Relaxed structures: I41/amd Sn(110) on P63/mmc Nb4AlC3(0001)

4 cells of Sn(110) on 6 of Nb4AlC3(0001), with [001] along [11-20]; the film is strained by −1.3% and −1.6% in the plane and +1.2% along its normal. The learned potential PET-MAD placed the film on the substrate, for up to three pairs of terminations. DFT then relaxed up to 6 Å on each side of the interface, with the rest of the substrate held and the rest of the film rigid, and the same atoms of each slab alone.

The interface (Al6C18Nb24Sn24), relaxed in r2SCAN+rVV10:
72
Lattice="3.1353 0 0 0 16.2914 0 0 0 35.84" pbc="T T F"
Al 1.573 0.902 6.598
Al 0.005 3.617 6.598
Al 1.573 6.332 6.598
Al 0.005 9.047 6.598
Al 1.573 11.763 6.598
Al 0.005 14.478 6.598
Nb 3.133 0.001 8.806
Nb 1.565 2.716 8.806
Nb 3.133 5.431 8.806
Nb 1.565 8.146 8.806
Nb 3.133 10.862 8.806
Nb 1.565 13.577 8.806
C 3.133 1.81 9.981
C 1.566 4.525 9.981
C 3.133 7.24 9.981
C 1.566 9.956 9.981
C 3.133 12.671 9.981
C 1.566 15.386 9.981
Nb 1.565 0.906 11.281
Nb 3.133 3.621 11.281
Nb 1.565 6.336 11.281
Nb 3.133 9.051 11.281
Nb 1.565 11.766 11.281
Nb 3.133 14.482 11.281
C 0.002 0.002 12.605
C 1.564 2.712 12.611
C 3.127 5.429 12.61
C 1.56 8.147 12.607
C 3.135 10.856 12.611
C 1.572 13.574 12.608
Nb 3.128 1.8 13.959
Nb 1.553 4.518 13.961
Nb 3.124 7.247 13.953
Nb 1.57 9.948 13.96
Nb 0.01 12.662 13.957
Nb 1.572 15.395 13.95
C 1.544 6.339 15.23
C 0.013 14.488 15.224
C 1.567 0.899 15.278
C 3.122 3.627 15.259
C 3.131 9.048 15.277
C 1.584 11.769 15.258
Nb 1.554 2.705 16.414
Nb 3.1 5.454 16.414
Nb 1.555 8.13 16.419
Nb 0.016 10.85 16.421
Nb 1.589 13.596 16.401
Nb 0.008 16.276 16.416
Sn 3.099 2.066 18.783
Sn 1.439 6.11 18.802
Sn 1.684 10.143 18.788
Sn 0.078 14.263 18.773
Sn 3.001 0.026 20.909
Sn 1.664 8.143 20.925
Sn 0.557 4.107 20.985
Sn 0.234 12.203 20.957
Sn 0.909 2.069 23.132
Sn 2.608 6.063 23.08
Sn 0.884 10.199 23.116
Sn 2.852 14.175 23.14
Sn 1.915 4.028 25.166
Sn 0.348 8.101 25.166
Sn 1.915 12.174 25.166
Sn 0.348 16.247 25.166
Sn 2.698 1.992 27.319
Sn 1.131 6.065 27.319
Sn 2.698 10.138 27.319
Sn 1.131 14.211 27.319
Sn 0.354 4.026 29.341
Sn 1.922 8.099 29.341
Sn 0.354 12.172 29.341
Sn 1.922 16.244 29.341

The strained slab of I41/amd Sn(110) alone (Sn24), relaxed in r2SCAN+rVV10:
24
Lattice="3.1353 0 0 0 16.2914 0 0 0 24" pbc="T T F"
Sn 0.285 1.288 6.797
Sn 1.859 5.361 6.794
Sn 0.298 9.432 6.796
Sn 1.855 13.505 6.796
Sn 0.371 3.484 8.795
Sn 1.948 7.556 8.795
Sn 0.362 11.628 8.795
Sn 1.929 15.701 8.796
Sn 1.702 1.513 10.937
Sn 0.129 5.587 10.936
Sn 1.712 9.659 10.936
Sn 0.145 13.731 10.938
Sn 2.029 3.671 13.018
Sn 0.461 7.744 13.018
Sn 2.029 11.817 13.018
Sn 0.461 15.889 13.018
Sn 2.812 1.635 15.172
Sn 1.244 5.708 15.172
Sn 2.812 9.78 15.172
Sn 1.244 13.853 15.172
Sn 0.468 3.668 17.193
Sn 2.036 7.741 17.193
Sn 0.468 11.814 17.193
Sn 2.036 15.887 17.193

The interface (Al6C18Nb24Sn24), relaxed in r2SCAN+rVV10:
72
Lattice="3.1353 0 0 0 16.2914 0 0 0 35.84" pbc="T T F"
Nb 0.002 -0.001 6.681
Nb 1.569 2.714 6.681
Nb 0.002 5.429 6.681
Nb 1.569 8.145 6.681
Nb 0.002 10.86 6.681
Nb 1.569 13.575 6.681
C 1.569 0.903 7.79
C 0.001 3.619 7.79
C 1.569 6.334 7.79
C 0.001 9.049 7.79
C 1.569 11.764 7.79
C 0.001 14.48 7.79
Nb 0.002 1.811 9.164
Nb 1.569 4.526 9.164
Nb 0.002 7.241 9.164
Nb 1.569 9.957 9.164
Nb 0.002 12.672 9.164
Nb 1.569 15.387 9.164
C 1.569 2.713 10.461
C 0.001 5.428 10.461
C 1.569 8.143 10.461
C 0.001 10.858 10.461
C 1.569 13.574 10.461
C 0.001 16.289 10.461
Nb 1.563 0.9 11.806
Nb 3.131 3.611 11.8
Nb 1.566 6.331 11.794
Nb 0.004 9.046 11.798
Nb 1.573 11.764 11.803
Nb 0.002 14.48 11.8
C 3.124 1.813 13.1
C 1.562 4.517 13.087
C 0.002 7.234 13.083
C 1.576 9.955 13.089
C 0.009 12.669 13.098
C 1.563 15.389 13.097
Nb 3.124 0.002 14.296
Nb 1.552 2.716 14.309
Nb 3.131 5.421 14.273
Nb 1.572 8.141 14.282
Nb 0.012 10.857 14.301
Nb 1.58 13.578 14.288
Al 1.538 6.3 16.438
Al 1.52 0.962 16.51
Al 3.132 8.977 16.458
Al 1.609 11.7 16.502
Al 0.051 14.559 16.515
Al 3.072 3.62 16.583
Sn 1.555 13.349 18.713
Sn 3.103 1.362 18.896
Sn 1.758 5.132 18.875
Sn 0.16 9.252 19.121
Sn 2.342 15.47 20.813
Sn 0.95 3.209 21.014
Sn 2.253 7.237 20.99
Sn 0.689 11.423 20.993
Sn 1.68 1.143 23.025
Sn 1.587 9.366 23.002
Sn 3.077 13.491 23.043
Sn 0.079 5.25 23.062
Sn 2.353 3.249 25.098
Sn 0.785 7.322 25.098
Sn 2.353 11.395 25.098
Sn 0.785 15.468 25.098
Sn 0 1.213 27.251
Sn 1.568 5.286 27.251
Sn 0 9.359 27.251
Sn 1.568 13.432 27.251
Sn 0.791 3.247 29.273
Sn 2.359 7.32 29.273
Sn 0.791 11.393 29.273
Sn 2.359 15.466 29.273
